Relaxed structures from a DFT study of interstitial O in amorphous In-Ga-Zn oxide (In:Ga:Zn = 3:2:1)

They can include metastable forms and reference structures, such as a clean host or a free molecule. Learned potentials proposed many of the starting structures, and made any amorphous part.

A periodic cell (Ga24In36O103Zn12), relaxed in r2SCAN:
175
Lattice="13.0706 0 0 0 13.0706 0 0 0 13.0706" pbc="T T T"
Ga 10.965 2.058 0.132
O 6.995 12.302 0.135
O 12.099 9.249 0.222
O 10.375 12.098 0.307
Ga 5.459 11.276 0.41
Zn 8.194 2.534 0.717
O 8.744 9.216 0.692
In 12.263 11.354 0.686
O 6.285 1.797 0.905
O 0.599 3.067 0.89
O 10.283 3.644 0.895
O 3.229 1.355 1.015
O 4.532 4.048 1.094
Ga 7.839 5.877 1.124
Zn 0.61 8.328 1.119
O 3.825 11.764 1.14
Zn 4.571 5.99 1.198
In 10.503 8.076 1.236
O 5.882 9.754 1.387
O 6.439 6.929 1.511
O 0.912 12.249 1.538
O 11.48 1.165 1.643
In 2.571 3.464 1.615
Ga 0.019 5.366 1.591
O 7.702 4.148 1.652
O 9.643 6.091 1.675
Ga 7.139 0.125 1.811
In 3.786 9.495 2.106
O 1.773 5.402 2.157
O 12.353 7.116 2.158
O 8.521 1.283 2.29
O 1.675 9.346 2.335
Ga 4.095 0.384 2.378
O 8.269 11.692 2.371
In 10.054 12.785 2.376
In 6.01 3.362 2.508
O 4.045 7.377 2.541
In 7.772 9.74 2.484
Ga 10.226 4.477 2.627
In 12.801 2.331 2.724
O 11.514 11.224 2.74
O 12.129 4.382 2.863
O 5.716 12.634 2.878
O 4.668 1.972 3.311
O 9.869 8.658 3.27
Ga 1.22 12.403 3.325
O 1.648 2.949 3.533
Zn 2.515 6.624 3.493
O 5.037 4.957 3.556
In 5.899 6.917 3.732
O 2.885 0.024 3.756
Ga 11.08 9.914 3.938
O 0.065 0.678 3.996
Ga 12.135 7.03 4.044
O 7.246 8.498 3.956
O 4.195 10.108 4.048
O 9.933 3.501 4.148
O 7.779 5.911 4.142
Ga 1.163 9.474 4.126
Zn 8.854 1.893 4.186
O 12.494 8.817 4.374
O 9.824 0.15 4.528
Ga 8.946 7.303 4.508
O 7.048 2.758 4.564
O 10.589 6.257 4.639
O 0.917 11.19 4.633
Zn 0.969 4.379 4.674
Zn 2.373 1.634 4.761
O 0.449 6.214 4.844
In 5.439 11.585 4.764
Ga 5.521 1.79 4.941
O 2.206 8.165 4.9
Ga 4.353 4.526 5.177
In 11.837 12.733 5.247
O 2.758 5.411 5.26
O 7.386 10.913 5.28
Zn 7.506 4.565 5.549
O 10.812 10.817 5.489
O 3.963 2.714 5.63
O 5.325 7.588 5.743
Zn 3.775 8.99 5.833
O 5.775 0.287 5.9
O 12.783 3.616 5.949
In 10.815 4.474 5.941
O 8.677 8.066 6.146
In 6.803 9.049 6.116
In 9.025 11.757 6.112
Ga 1.757 6.79 6.192
O 5.71 4.84 6.352
O 11.406 1.352 6.534
O 1.639 1.339 6.589
O 4.982 10.396 6.586
O 8.931 4.521 6.824
Ga 13.054 2.135 7.009
O 12.683 12.029 7.028
O 8.759 0.375 7.345
O 3.186 7.586 7.334
O 2.172 10.267 7.347
In 1.652 12.334 7.299
In 4.821 6.281 7.55
In 11.918 10.216 7.621
In 3.637 2.715 7.664
O 0.823 6.573 7.733
O 11.265 8.282 7.67
In 6.743 0.621 7.81
O 9.734 10.655 7.915
Ga 10.38 1.109 8.008
O 5.665 2.353 8.091
O 11.286 4.971 8.112
In 9.239 8.519 8.082
O 7.194 9.089 8.232
O 1.087 9.72 8.213
Ga 4.727 11.135 8.237
O 3.591 12.61 8.205
O 3.621 4.695 8.338
Zn 12.091 6.713 8.343
O 12.777 1.997 8.827
In 9.215 4.922 8.89
O 6.202 12.048 8.895
In 1.934 7.788 9.015
O 9.885 2.537 9.072
O 1.122 12.55 9.346
O 2.774 2.332 9.425
O 5.496 6.894 9.403
O 4.605 9.718 9.487
O 10.777 0.029 9.573
O 9.026 7.044 9.573
Ga 6.124 8.62 9.604
Ga 6.312 3.031 9.681
In 11.855 3.587 9.735
O 7.332 4.537 9.672
Zn 9.826 11.251 9.738
O 12.004 10.345 9.84
O 7.207 1.435 10.037
In 2.986 0.404 10.101
O 12.749 7.428 10.195
In 2.997 4.264 10.311
In 0.976 10.7 10.36
In 12.717 0.437 10.479
In 9.209 1.167 10.58
O 2.493 6.345 10.581
O 0.638 4.12 10.726
O 10.371 4.616 10.688
O 2.281 9.007 10.73
O 8.49 12.189 10.89
In 6.383 12.664 10.933
O 5.181 3.775 10.991
In 6.228 5.757 11.039
O 9.505 9.586 11
In 11.518 8.818 11.182
Ga 3.871 10.114 11.212
Ga 8.708 7.773 11.281
O 6.878 8.239 11.309
O 2.788 11.612 11.3
O 4.665 0.748 11.37
In 0.507 6.073 11.508
O 1.488 1.087 11.624
O 12.066 2.127 11.707
O 5.511 10.878 11.693
O 0.097 11.866 11.945
Ga 3.063 7.505 12.022
Ga 0.922 2.802 12.124
O 2.705 3.518 12.296
O 8.028 5.962 12.309
O 10.31 7.373 12.251
O 4.714 6.566 12.372
O 9.303 1.702 12.502
In 10.256 5.256 12.575
In 8.802 11.015 12.638
In 4.626 2.416 12.65
O 3.891 9.028 12.814
O 12.325 5.435 13.012
O 1.531 7.186 12.984
In 2.184 12.733 13.047
Zn 5.882 8.248 13.069

A periodic cell (Ga24In36O103Zn12), relaxed in HSE06:
175
Lattice="13.0706 0 0 0 13.0706 0 0 0 13.0706" pbc="T T T"
Ga 10.955 2.067 0.127
O 12.091 9.249 0.219
O 7.002 12.27 0.172
O 10.35 12.094 0.32
Ga 5.449 11.27 0.407
Zn 8.161 2.503 0.71
O 8.756 9.236 0.706
In 12.242 11.359 0.659
O 6.258 1.783 0.912
O 0.62 3.03 0.885
O 10.277 3.659 0.875
O 3.228 1.355 1.012
O 4.5 4.038 1.109
Ga 7.838 5.864 1.102
Zn 0.609 8.336 1.105
O 3.835 11.777 1.146
Zn 4.581 5.984 1.2
In 10.495 8.076 1.239
O 5.866 9.747 1.383
O 6.445 6.917 1.507
O 0.905 12.226 1.501
O 11.449 1.183 1.643
In 2.557 3.452 1.629
O 7.662 4.138 1.614
Ga 0.014 5.38 1.597
O 9.634 6.084 1.672
Ga 7.135 0.095 1.841
O 1.771 5.395 2.137
In 3.806 9.481 2.14
O 12.343 7.116 2.154
O 8.51 1.265 2.285
O 1.707 9.311 2.334
Ga 4.09 0.389 2.382
O 8.259 11.686 2.444
In 10.049 12.776 2.384
In 5.992 3.356 2.499
In 7.76 9.739 2.467
Ga 10.231 4.468 2.605
O 4.06 7.37 2.56
In 12.799 2.321 2.703
O 11.494 11.206 2.701
O 12.127 4.366 2.841
O 5.706 12.659 2.92
O 4.649 1.986 3.32
O 9.885 8.64 3.27
Ga 1.197 12.405 3.29
O 1.623 2.949 3.542
Zn 2.507 6.617 3.488
O 5.066 4.961 3.566
O 2.849 0.042 3.724
In 5.921 6.923 3.734
O 0.021 0.657 3.95
O 7.245 8.519 3.949
Ga 11.085 9.916 3.921
Ga 12.137 7.037 4.043
O 9.915 3.53 4.14
Ga 1.166 9.47 4.114
O 4.225 10.124 4.054
Zn 8.858 1.903 4.168
O 7.782 5.932 4.169
O 12.498 8.82 4.352
O 9.838 0.16 4.526
Ga 8.961 7.311 4.513
O 7.037 2.755 4.56
O 0.906 11.184 4.583
Zn 0.942 4.375 4.693
O 10.608 6.272 4.673
Zn 2.355 1.627 4.771
O 0.482 6.231 4.799
In 5.462 11.588 4.786
Ga 5.515 1.79 4.934
O 2.217 8.181 4.906
Ga 4.349 4.529 5.167
O 2.757 5.407 5.265
O 7.383 10.928 5.338
In 11.845 12.731 5.254
O 10.806 10.83 5.458
Zn 7.495 4.566 5.561
O 3.963 2.717 5.652
O 5.35 7.594 5.749
Zn 3.794 8.994 5.828
O 5.764 0.3 5.91
In 10.792 4.487 5.946
O 12.745 3.619 5.963
O 8.678 8.082 6.14
In 6.814 9.055 6.122
In 9.047 11.758 6.103
Ga 1.773 6.803 6.181
O 5.683 4.84 6.366
O 1.561 1.28 6.545
O 11.402 1.32 6.556
O 4.987 10.401 6.595
O 8.928 4.531 6.84
Ga 13.034 2.128 7.011
O 12.681 11.986 7.013
O 3.199 7.583 7.338
O 2.128 10.276 7.337
In 1.632 12.339 7.319
O 8.761 0.354 7.35
In 4.841 6.307 7.555
In 11.926 10.202 7.648
In 3.767 2.8 7.689
O 0.827 6.612 7.714
O 11.265 8.283 7.669
In 6.758 0.611 7.799
O 9.75 10.648 7.91
Ga 10.373 1.096 8.024
O 5.752 2.369 8.107
O 11.28 4.972 8.122
In 9.247 8.52 8.067
O 7.209 9.088 8.231
O 1.098 9.728 8.213
Ga 4.727 11.139 8.242
O 3.566 12.582 8.232
Zn 12.097 6.715 8.348
O 3.661 4.736 8.386
O 12.77 2.006 8.833
In 9.224 4.935 8.901
O 6.187 12.074 8.897
In 1.941 7.798 9.004
O 9.886 2.515 9.091
O 2.817 2.341 9.378
O 5.543 6.899 9.397
O 1.107 12.557 9.355
O 4.624 9.725 9.494
O 10.772 0.018 9.587
O 9.041 7.057 9.565
Ga 6.143 8.63 9.608
Ga 6.363 3.022 9.723
In 11.851 3.587 9.734
O 7.359 4.536 9.7
Zn 9.811 11.238 9.737
O 12.024 10.307 9.848
In 2.976 0.42 10.093
O 7.22 1.421 10.075
O 12.726 7.401 10.216
In 2.99 4.258 10.317
In 0.972 10.712 10.363
In 12.709 0.44 10.485
In 9.213 1.144 10.591
O 2.489 6.349 10.571
O 0.634 4.117 10.731
O 10.38 4.616 10.69
O 2.274 9.018 10.706
O 8.472 12.177 10.897
In 6.371 12.67 10.931
O 5.206 3.766 11.004
In 6.224 5.747 11.035
O 9.522 9.586 11.014
In 11.519 8.804 11.189
Ga 3.863 10.124 11.203
Ga 8.71 7.769 11.273
O 6.895 8.273 11.31
O 2.771 11.616 11.309
O 4.657 0.758 11.358
In 0.516 6.067 11.509
O 1.494 1.08 11.616
O 12.071 2.118 11.714
O 5.491 10.911 11.691
O 0.055 11.872 11.919
Ga 3.065 7.506 12.006
Ga 0.926 2.792 12.119
O 2.712 3.503 12.271
O 8.02 5.976 12.293
O 10.3 7.373 12.264
O 4.715 6.556 12.363
O 9.302 1.718 12.489
In 10.274 5.265 12.567
In 8.804 11.008 12.628
In 4.616 2.411 12.653
O 3.905 9.022 12.777
O 12.339 5.429 13.011
O 1.533 7.197 12.963
In 2.197 12.741 13.048
Zn 5.874 8.237 13.056

A periodic cell (Ga24In36O103Zn12, charge -1, net moment 1 μB), relaxed in r2SCAN:
175
Lattice="13.0706 0 0 0 13.0706 0 0 0 13.0706" pbc="T T T"
Zn 5.868 8.193 0.002
Ga 11.002 2.048 0.099
O 7.033 12.244 0.115
In 2.272 12.727 0.057
Ga 5.495 11.222 0.392
O 10.398 11.974 0.384
Zn 8.222 2.497 0.675
O 8.699 9.15 0.654
In 12.305 11.274 0.671
O 10.255 3.624 0.816
O 6.318 1.754 0.853
O 0.618 2.945 0.889
Zn 0.444 8.509 0.909
O 3.282 1.311 1.03
O 4.556 4.003 1.069
Ga 7.858 5.844 1.125
Zn 4.533 5.947 1.177
O 3.879 11.713 1.161
In 10.461 8.048 1.293
O 5.924 9.707 1.362
Ga 0.031 5.302 1.534
O 6.44 6.866 1.504
O 11.489 1.185 1.636
In 2.592 3.409 1.593
O 7.713 4.109 1.623
O 1 12.062 1.565
O 9.656 6.049 1.662
O 11.889 9.498 1.712
Ga 7.176 0.084 1.784
O 1.819 5.351 1.962
In 3.82 9.439 2.05
O 12.334 6.959 2.082
O 8.527 1.275 2.271
Ga 4.152 0.348 2.399
O 1.742 8.956 2.37
O 8.306 11.663 2.379
In 10.064 12.811 2.378
In 6.027 3.336 2.489
O 4.063 7.325 2.527
In 7.803 9.705 2.494
Ga 10.243 4.4 2.558
In 12.851 2.297 2.751
O 12.129 4.308 2.805
O 5.77 12.595 2.863
Zn 2.236 6.897 3.095
O 11.669 11.647 3.12
O 4.732 1.932 3.284
O 9.812 8.672 3.335
Ga 1.258 12.356 3.363
O 1.706 2.957 3.523
O 5.063 4.911 3.584
In 5.918 6.87 3.714
Ga 11.218 9.93 3.73
O 2.928 0.004 3.751
Ga 12.215 6.987 3.956
O 7.195 8.499 3.972
O 4.282 10.073 3.969
O 0.212 0.702 4.071
O 9.91 3.503 4.112
O 7.849 5.935 4.148
Ga 1.173 9.401 4.102
Zn 8.826 1.886 4.203
O 12.521 8.769 4.403
O 0.729 6.258 4.484
O 9.755 0.17 4.555
O 7.056 2.753 4.574
Ga 9.023 7.319 4.558
Zn 1.1 4.372 4.732
O 10.702 6.3 4.728
O 1.122 11.101 4.676
In 5.471 11.56 4.741
Zn 2.354 1.594 4.777
Ga 5.529 1.779 4.944
O 2.292 8.222 4.948
In 11.808 12.67 5.122
Ga 4.363 4.494 5.203
O 7.381 10.886 5.313
Zn 7.495 4.582 5.537
O 10.822 10.695 5.459
O 4.005 2.676 5.609
O 2.746 5.211 5.612
O 5.355 7.51 5.741
Zn 3.928 8.911 5.659
O 5.756 0.255 5.882
O 12.78 3.654 5.893
In 10.804 4.459 5.898
Ga 1.868 6.804 6.113
In 6.829 8.996 6.098
In 9.061 11.728 6.058
O 8.702 8.017 6.226
O 5.727 4.822 6.38
O 11.428 1.345 6.464
O 4.966 10.338 6.548
O 1.723 1.499 6.648
O 8.93 4.493 6.798
Ga 0.002 2.136 6.935
O 12.699 12.029 6.924
O 8.714 0.414 7.259
O 3.199 7.607 7.376
O 0.693 6.854 7.48
In 1.559 11.848 7.487
In 3.443 2.656 7.62
In 4.747 6.213 7.576
In 11.865 10.257 7.651
In 6.723 0.635 7.767
Ga 10.294 1.214 7.878
O 9.659 10.695 7.885
O 5.522 2.276 8.095
O 11.272 4.985 8.068
O 11.18 8.394 8.248
In 9.128 8.572 8.19
O 7.103 9.116 8.24
Ga 4.843 11.008 8.233
O 3.447 12.238 8.227
Zn 12.057 6.701 8.277
O 1.005 9.917 8.343
O 3.604 4.603 8.376
O 12.767 2.082 8.762
In 9.172 4.912 8.865
In 1.801 7.939 8.93
O 6.17 12.083 8.883
O 9.835 2.619 8.995
O 10.696 0.155 9.443
O 5.516 6.814 9.394
O 1.066 12.538 9.416
O 2.805 2.237 9.495
O 4.619 9.661 9.502
Ga 6.215 3.011 9.63
O 8.913 7.002 9.609
Ga 6.101 8.535 9.631
In 11.864 3.659 9.701
O 7.304 4.471 9.675
Zn 9.85 11.341 9.698
O 11.817 10.658 9.84
O 7.166 1.434 10.016
In 2.949 0.291 10.095
O 12.83 7.364 10.093
In 12.618 0.531 10.289
In 2.982 4.227 10.33
In 9.177 1.243 10.519
O 2.482 6.321 10.538
In 0.823 10.663 10.566
O 0.669 4.1 10.695
O 10.354 4.637 10.66
O 2.333 8.966 10.714
In 11.476 8.799 10.826
O 9.432 9.525 10.933
O 8.519 12.205 10.884
In 6.401 12.651 10.931
O 5.166 3.745 11.007
In 6.235 5.721 11.046
Ga 3.836 10.093 11.209
Ga 8.707 7.741 11.344
O 6.853 8.188 11.329
O 4.626 0.658 11.382
O 2.689 11.554 11.384
In 0.542 6.08 11.49
O 12.063 2.17 11.643
O 1.471 1.025 11.688
O 5.472 10.884 11.665
Ga 3.024 7.511 11.969
O 0.002 12.292 11.976
Ga 0.877 2.783 12.116
O 2.694 3.412 12.29
O 8.082 5.978 12.311
O 10.434 7.435 12.255
O 12.884 9.662 12.282
O 4.69 6.54 12.356
O 9.343 1.618 12.478
In 10.308 5.295 12.55
In 4.649 2.363 12.629
In 8.836 10.956 12.596
O 3.892 9.01 12.828
O 12.379 5.266 12.925
O 1.497 7.222 12.977

A periodic cell (Ga24In36O103Zn12, charge -1, net moment 1 μB), relaxed in HSE06:
175
Lattice="13.0706 0 0 0 13.0706 0 0 0 13.0706" pbc="T T T"
Ga 10.991 2.061 0.085
O 7.039 12.228 0.139
In 2.332 12.746 0.063
Ga 5.493 11.225 0.398
O 10.39 11.964 0.41
Zn 8.196 2.474 0.66
O 8.704 9.18 0.682
In 12.291 11.278 0.725
O 10.243 3.636 0.802
O 6.295 1.744 0.852
O 0.631 2.936 0.872
Zn 0.451 8.498 0.928
O 3.295 1.328 1.038
O 4.53 4.005 1.079
Ga 7.848 5.835 1.1
Zn 4.556 5.952 1.177
O 3.894 11.735 1.171
In 10.431 8.038 1.326
O 5.914 9.709 1.359
Ga 0.018 5.315 1.528
O 6.442 6.865 1.494
O 1 12.097 1.516
O 11.467 1.21 1.628
In 2.575 3.426 1.582
O 7.667 4.103 1.571
O 9.636 6.04 1.659
O 11.87 9.476 1.705
Ga 7.173 0.071 1.805
O 1.801 5.357 1.954
O 12.317 6.954 2.099
In 3.841 9.422 2.072
O 8.516 1.272 2.265
Ga 4.165 0.369 2.409
O 1.766 8.934 2.376
O 8.303 11.671 2.429
In 10.058 12.825 2.388
In 6.013 3.343 2.48
Ga 10.253 4.399 2.544
O 4.072 7.321 2.545
In 7.791 9.721 2.49
In 12.856 2.293 2.721
O 12.128 4.292 2.778
O 5.768 12.604 2.888
Zn 2.242 6.883 3.106
O 11.665 11.645 3.075
O 4.753 1.941 3.296
O 9.803 8.668 3.345
Ga 1.261 12.381 3.321
O 1.69 2.974 3.511
O 5.093 4.921 3.592
O 2.912 0.044 3.73
In 5.934 6.883 3.717
Ga 11.214 9.935 3.709
O 0.192 0.7 4.036
Ga 12.22 7.001 3.969
O 7.151 8.546 3.96
O 4.28 10.1 3.972
O 9.9 3.541 4.109
O 7.849 5.963 4.147
Ga 1.175 9.397 4.092
Zn 8.841 1.907 4.189
O 12.518 8.783 4.385
O 0.728 6.271 4.503
O 9.786 0.194 4.554
O 7.07 2.761 4.582
Ga 9.039 7.319 4.559
O 1.121 11.106 4.592
Zn 1.075 4.375 4.744
O 10.71 6.311 4.734
Zn 2.371 1.629 4.769
In 5.488 11.561 4.756
Ga 5.551 1.792 4.95
O 2.27 8.243 4.994
In 11.836 12.65 5.109
Ga 4.374 4.508 5.202
O 10.804 10.733 5.409
O 7.373 10.902 5.372
Zn 7.499 4.599 5.537
O 4.04 2.694 5.617
O 2.751 5.215 5.594
Zn 3.939 8.914 5.645
O 5.36 7.521 5.736
O 5.76 0.262 5.882
O 12.725 3.662 5.886
In 10.785 4.496 5.904
In 9.074 11.737 6.046
Ga 1.889 6.799 6.137
In 6.822 9 6.101
O 8.656 8 6.204
O 5.728 4.85 6.382
O 11.48 1.257 6.51
O 1.733 1.625 6.629
O 4.955 10.349 6.559
O 8.932 4.524 6.812
Ga 13.068 2.166 6.937
O 12.765 11.91 6.868
O 8.714 0.397 7.263
O 3.231 7.597 7.389
In 1.568 11.76 7.55
In 3.463 2.671 7.621
In 4.766 6.212 7.595
O 0.772 6.765 7.557
In 11.873 10.211 7.637
In 6.726 0.628 7.759
Ga 10.3 1.182 7.886
O 11.193 8.322 7.874
O 9.689 10.677 7.875
O 5.543 2.27 8.101
O 11.267 4.984 8.094
In 9.173 8.55 8.129
O 7.141 9.101 8.237
Ga 4.842 11.008 8.246
Zn 12.086 6.706 8.274
O 3.426 12.214 8.265
O 3.633 4.599 8.398
O 1.043 9.872 8.393
O 12.767 2.109 8.765
In 9.18 4.92 8.875
In 1.852 7.914 8.944
O 6.154 12.102 8.886
O 9.841 2.582 9
O 5.553 6.819 9.397
O 1.04 12.52 9.427
O 10.7 0.123 9.452
O 2.815 2.226 9.483
O 4.643 9.666 9.521
Ga 6.233 3.006 9.634
O 8.983 7.036 9.598
Ga 6.129 8.544 9.626
In 11.854 3.667 9.711
O 7.31 4.477 9.669
Zn 9.853 11.297 9.702
O 11.822 10.534 9.818
O 7.167 1.427 10.036
In 2.916 0.296 10.114
O 12.743 7.373 10.123
In 12.615 0.569 10.262
In 2.968 4.212 10.325
In 9.174 1.21 10.514
O 2.468 6.311 10.54
In 0.812 10.637 10.565
O 0.661 4.098 10.705
O 10.333 4.616 10.669
O 2.349 8.946 10.72
O 8.503 12.189 10.886
In 6.386 12.655 10.928
O 5.185 3.736 11.012
In 6.225 5.705 11.042
In 11.491 8.807 10.988
O 9.466 9.539 10.991
Ga 3.827 10.092 11.221
Ga 8.71 7.752 11.326
O 6.875 8.228 11.323
O 4.602 0.649 11.393
O 2.648 11.536 11.4
In 0.529 6.081 11.473
O 12.062 2.178 11.638
O 1.424 0.966 11.704
O 5.444 10.916 11.673
O 12.925 12.293 11.924
Ga 3.019 7.505 11.975
Ga 0.893 2.75 12.106
O 2.702 3.394 12.267
O 8.064 5.989 12.288
O 4.693 6.542 12.345
O 10.401 7.43 12.298
O 12.907 9.7 12.319
O 9.342 1.632 12.456
In 10.305 5.295 12.543
In 4.644 2.365 12.629
In 8.837 10.968 12.609
O 3.895 9.005 12.832
O 12.367 5.295 12.92
O 1.481 7.214 12.955
Zn 5.872 8.195 13.06

A periodic cell (Ga24In36O103Zn12, charge -2), relaxed in r2SCAN:
175
Lattice="13.0706 0 0 0 13.0706 0 0 0 13.0706" pbc="T T T"
In 2.076 12.802 0.028
Ga 11.013 2.055 0.109
O 7 12.224 0.11
Ga 5.41 11.253 0.331
O 10.344 11.965 0.431
Zn 8.207 2.476 0.666
O 8.654 9.139 0.667
In 12.258 11.246 0.73
O 6.309 1.749 0.831
O 10.263 3.63 0.817
O 0.647 2.984 0.879
Zn 0.45 8.441 0.948
O 3.245 1.329 1.003
O 4.583 4.009 1.079
Ga 7.858 5.843 1.125
O 3.811 11.736 1.138
Zn 4.572 5.951 1.214
In 10.41 8.039 1.338
O 5.838 9.73 1.302
Ga 0.058 5.294 1.512
O 6.473 6.904 1.521
In 2.619 3.435 1.598
O 7.722 4.104 1.617
O 0.963 12.061 1.624
O 11.477 1.204 1.657
O 9.656 6.038 1.683
Ga 7.146 0.059 1.784
O 11.753 9.518 1.834
O 1.831 5.366 2.001
O 12.363 6.97 2.072
In 3.799 9.499 2.096
O 8.491 1.266 2.279
Ga 4.106 0.326 2.364
O 1.714 8.983 2.384
O 8.268 11.655 2.415
In 10.032 12.814 2.403
In 6.038 3.324 2.481
O 4.058 7.366 2.505
In 7.743 9.693 2.476
Ga 10.263 4.392 2.556
In 12.876 2.299 2.739
O 12.143 4.311 2.789
O 5.73 12.572 2.85
Zn 2.255 6.913 3.128
O 11.646 11.691 3.158
O 4.738 1.914 3.254
O 9.706 8.643 3.391
Ga 1.24 12.368 3.403
O 1.726 2.959 3.513
O 5.109 4.946 3.57
O 2.907 0.029 3.747
In 5.909 6.934 3.727
Ga 11.189 9.934 3.722
Ga 12.253 6.986 3.955
O 6.772 8.794 3.957
O 4.087 10.19 4.019
O 0.209 0.736 4.099
O 9.908 3.505 4.11
Ga 1.165 9.422 4.141
Zn 8.817 1.889 4.209
O 7.843 6.048 4.157
O 12.505 8.768 4.413
O 0.73 6.239 4.516
O 9.738 0.186 4.587
O 7.054 2.773 4.562
Ga 9.155 7.253 4.633
Zn 1.141 4.364 4.733
O 10.762 6.248 4.734
O 1.062 11.122 4.719
In 5.487 11.529 4.732
Zn 2.358 1.605 4.783
Ga 5.535 1.767 4.916
O 2.282 8.192 4.923
In 11.795 12.703 5.139
Ga 4.411 4.515 5.191
Zn 7.509 4.622 5.523
O 10.816 10.684 5.452
O 7.374 10.951 5.454
O 4.034 2.697 5.582
O 2.79 5.228 5.573
Zn 3.891 8.918 5.689
O 5.332 7.503 5.777
O 5.774 0.256 5.865
O 12.835 3.646 5.899
In 10.845 4.376 5.917
Ga 1.88 6.786 6.126
In 6.799 9.02 6.12
In 9.1 11.72 6.125
O 8.642 8.023 6.193
O 5.76 4.837 6.381
O 11.423 1.427 6.47
O 4.953 10.33 6.553
O 1.758 1.518 6.652
O 8.953 4.533 6.778
Ga 0.038 2.13 6.961
O 12.609 12.104 6.977
O 8.798 0.373 7.361
O 3.202 7.638 7.358
O 0.775 6.677 7.549
In 11.914 10.159 7.522
In 1.496 11.815 7.49
In 3.51 2.662 7.597
In 4.761 6.244 7.571
In 6.777 0.616 7.74
O 11.177 8.254 7.803
O 0.982 9.8 7.841
O 9.724 10.649 7.922
Ga 10.42 1.155 7.964
O 5.592 2.276 8.061
O 11.295 4.91 8.066
Zn 12.072 6.651 8.217
In 9.176 8.546 8.152
Ga 4.805 11.026 8.224
O 3.402 12.236 8.226
O 7.14 9.096 8.255
O 3.647 4.619 8.351
O 12.776 2.018 8.787
In 9.214 4.897 8.863
In 1.753 8.028 8.852
O 6.154 12.085 8.854
O 9.887 2.571 9.044
O 5.545 6.815 9.4
O 10.794 0.099 9.544
O 2.863 2.256 9.456
O 4.595 9.642 9.472
O 1.045 12.425 9.467
Ga 6.259 2.99 9.619
O 8.989 7.016 9.616
Ga 6.106 8.55 9.632
In 11.881 3.612 9.722
O 7.344 4.462 9.661
Zn 9.966 11.283 9.73
O 11.905 10.428 9.795
O 7.208 1.417 10
In 2.94 0.305 10.094
O 12.744 7.34 10.052
In 3.009 4.253 10.292
In 12.726 0.528 10.454
In 9.206 1.174 10.534
O 2.519 6.391 10.497
O 2.173 9.114 10.592
O 0.702 4.131 10.656
O 10.389 4.654 10.654
In 0.74 10.697 10.798
O 8.528 12.164 10.867
In 6.405 12.648 10.898
O 5.201 3.74 10.981
In 6.258 5.696 11.036
In 11.487 8.734 10.972
O 9.469 9.524 10.986
Ga 3.769 10.11 11.145
O 4.669 0.705 11.32
Ga 8.704 7.744 11.343
O 6.866 8.21 11.326
In 0.56 6.106 11.438
O 2.696 11.608 11.439
O 1.543 1.156 11.596
O 5.429 10.904 11.609
O 12.087 2.221 11.677
Ga 3.08 7.428 11.981
Ga 0.952 2.849 12.099
O 13.043 12.222 12.106
O 2.735 3.557 12.295
O 8.075 5.967 12.308
O 10.388 7.411 12.316
O 4.742 6.499 12.38
O 9.357 1.618 12.485
In 10.323 5.28 12.549
O 12.818 9.51 12.45
In 4.63 2.37 12.606
In 8.806 10.954 12.609
O 3.876 8.977 12.683
O 12.402 5.298 12.902
O 1.542 7.171 12.96
Zn 5.856 8.207 13.053
